Relaxed crystal structures

K2Mn2O3 (P21/c), relaxed in r2SCAN+U:
{"group": "P2_1/c", "cell": {"a": 5.944, "b": 6.486, "c": 6.3, "beta": 113.27}, "sites": [["K", "4e", 0.3129, 0.862, 0.5689], ["Mn", "4e", 0.1676, 0.115, 0.9336], ["O", "4e", 0.0819, 0.1309, 0.2214], ["O", "2b", 0.5, 0, 0]]}
